Relaxed surfaces of Ba4NaGe2N5O (P-1)

Miller indices refer to the conventional cell with roughly a = 7.1 Å, b = 11.1 Å, c = 7.1 Å, alpha = 76.5°, beta = 74.5°, gamma = 103.5°. A slab's termination, or an adsorbate's site, needn't be the most stable one. Unless it was free, the lattice is the bulk crystal's, which may come from another functional.

A (111) slab (24 Ba, 12 Ge, 30 N, 6 Na and 6 O atoms), relaxed in r2SCAN:
78
Lattice="8.3896 0 0 0.0283 11.7769 0 0 0 29.0686" pbc="T T F"
Ba 0.899 1.323 8.01
Ba 3.276 7.291 8.04
Ba 7.212 7.445 8.107
Ba 5.411 1.635 8.207
N 5.26 5.08 8.374
N 7.374 11.185 8.501
O 2.974 2.926 8.885
N 7.619 2.888 8.949
N 1.277 8.845 8.869
N 5.136 8.806 9.003
Na 1.061 4.354 9.48
Ge 3.96 4.371 9.542
Ge 6.616 4.353 9.532
Ge 0.275 10.219 9.516
Na 3.178 10.247 9.482
Ge 6.029 10.318 9.595
N 2.865 5.677 10.211
N 7.595 5.762 10.22
O 1.362 11.619 10.167
N 4.948 11.662 10.281
N 5.235 3.641 10.78
N 7.434 9.819 10.928
Ba 5.231 6.986 11.125
Ba 7.364 1.133 11.152
Ba 1.041 7.322 11.213
Ba 3.167 1.484 11.25
Ba 5.212 10.342 12.829
Ba 7.349 4.522 12.887
Ba 3.136 4.765 13.017
Ba 1.058 10.604 13.047
N 0.968 2.056 13.184
N 3.143 8.244 13.335
N 3.403 0.173 13.813
O 7.071 0.22 13.847
N 5.483 6.183 13.84
N 0.849 6.094 13.913
Ge 2.363 1.55 14.491
Na 5.204 1.59 14.522
Ge 8.113 1.597 14.545
Ge 4.424 7.488 14.524
Na 7.333 7.495 14.546
Ge 1.784 7.535 14.577
N 7.053 2.902 15.229
N 3.298 2.991 15.156
O 5.466 8.865 15.222
N 0.744 8.912 15.256
N 1.004 0.841 15.733
N 3.179 7.029 15.884
Ba 3.117 10.258 16.022
Ba 1.011 4.32 16.052
Ba 5.188 4.563 16.181
Ba 7.353 10.52 16.239
Ba 0.98 7.601 17.818
Ba 3.106 1.764 17.855
Ba 7.306 2.099 17.944
Ba 5.173 7.952 17.916
N 5.131 11.043 18.141
N 7.302 5.444 18.289
N 4.942 3.324 18.849
N 7.617 9.2 18.788
N 1.282 3.408 18.858
O 2.814 9.243 18.902
Ge 0.187 4.714 19.526
Ge 5.921 4.732 19.537
Ge 6.536 10.545 19.474
Na 3.086 4.731 19.588
Na 0.997 10.615 19.587
Ge 3.901 10.644 19.553
N 7.401 0.279 20.066
N 4.918 6.197 20.12
N 2.87 0.24 20.2
O 1.173 6.16 20.184
N 5.19 9.677 20.568
N 7.277 4.005 20.694
Ba 7.126 7.451 20.862
Ba 5.325 1.64 20.961
Ba 0.871 1.794 21.028
Ba 3.248 7.762 21.059

A (1-11) slab (24 Ba, 12 Ge, 30 N, 6 Na and 6 O atoms), relaxed in r2SCAN:
78
Lattice="8.3896 0 0 -0.124 11.7999 0 0 0 28.9814" pbc="T T F"
Ba 3.037 0.04 8.002
Ba 5.275 5.873 8.002
Ba 0.876 5.6 8.076
Ba 7.324 11.399 8.174
N 7.243 8.101 8.31
N 0.972 1.932 8.485
N 3.233 4.331 8.819
N 4.897 10.311 8.822
O 1.153 10.162 8.929
N 7.109 4.279 8.985
Na 5.211 2.893 9.44
Na 3.031 8.785 9.42
Ge 2.363 2.852 9.516
Ge 8.113 2.858 9.543
Ge 0.139 8.702 9.531
Ge 5.869 8.845 9.452
N 3.45 1.491 10.19
O 7.035 1.495 10.212
N 1.216 7.38 10.166
N 4.885 7.446 10.17
N 7.262 9.524 10.722
N 1.018 3.327 10.899
Ba 1.064 0.211 11.138
Ba 7.19 6.129 11.101
Ba 3.06 5.811 11.159
Ba 5.065 11.665 11.19
Ba 7.291 2.799 12.835
Ba 3.04 2.491 12.943
Ba 5.17 8.38 12.949
Ba 0.945 8.634 12.865
N 2.932 11.111 13.133
N 5.146 4.931 13.282
O 5.38 1.139 13.819
N 0.668 1.178 13.781
N 7.46 7.013 13.779
N 2.835 7.029 13.905
Ge 6.529 5.604 14.508
Na 0.982 5.659 14.5
Ge 3.893 5.681 14.504
Ge 4.221 11.538 14.477
Ge 1.584 11.615 14.474
Na 7.132 11.56 14.481
N 5.279 10.19 15.076
N 7.569 4.241 15.2
O 2.857 4.28 15.163
N 0.653 10.206 15.203
N 3.091 0.488 15.699
N 5.181 6.108 15.848
Ba 5.197 2.928 16.039
Ba 2.943 8.839 16.032
Ba 0.946 2.619 16.146
Ba 7.168 8.585 16.117
Ba 7.173 5.208 17.844
Ba 3.048 5.554 17.791
Ba 5.054 11.408 17.823
Ba 0.923 11.09 17.881
N 7.22 2.092 18.082
N 0.852 7.694 18.26
O 1.202 3.924 18.769
N 4.787 3.928 18.791
N 3.228 9.773 18.811
N 6.897 9.839 18.815
Ge 0.124 2.561 19.438
Na 3.026 2.525 19.541
Ge 5.874 2.567 19.466
Ge 2.245 8.374 19.53
Ge 7.974 8.517 19.45
Na 5.082 8.434 19.562
N 1.129 1.139 19.997
O 6.961 7.056 20.053
N 5.004 1.087 20.162
N 3.217 6.908 20.159
N 7.265 3.487 20.496
N 0.87 9.118 20.671
Ba 0.789 5.82 20.807
Ba 7.237 11.619 20.906
Ba 5.2 5.379 20.98
Ba 2.839 11.346 20.979
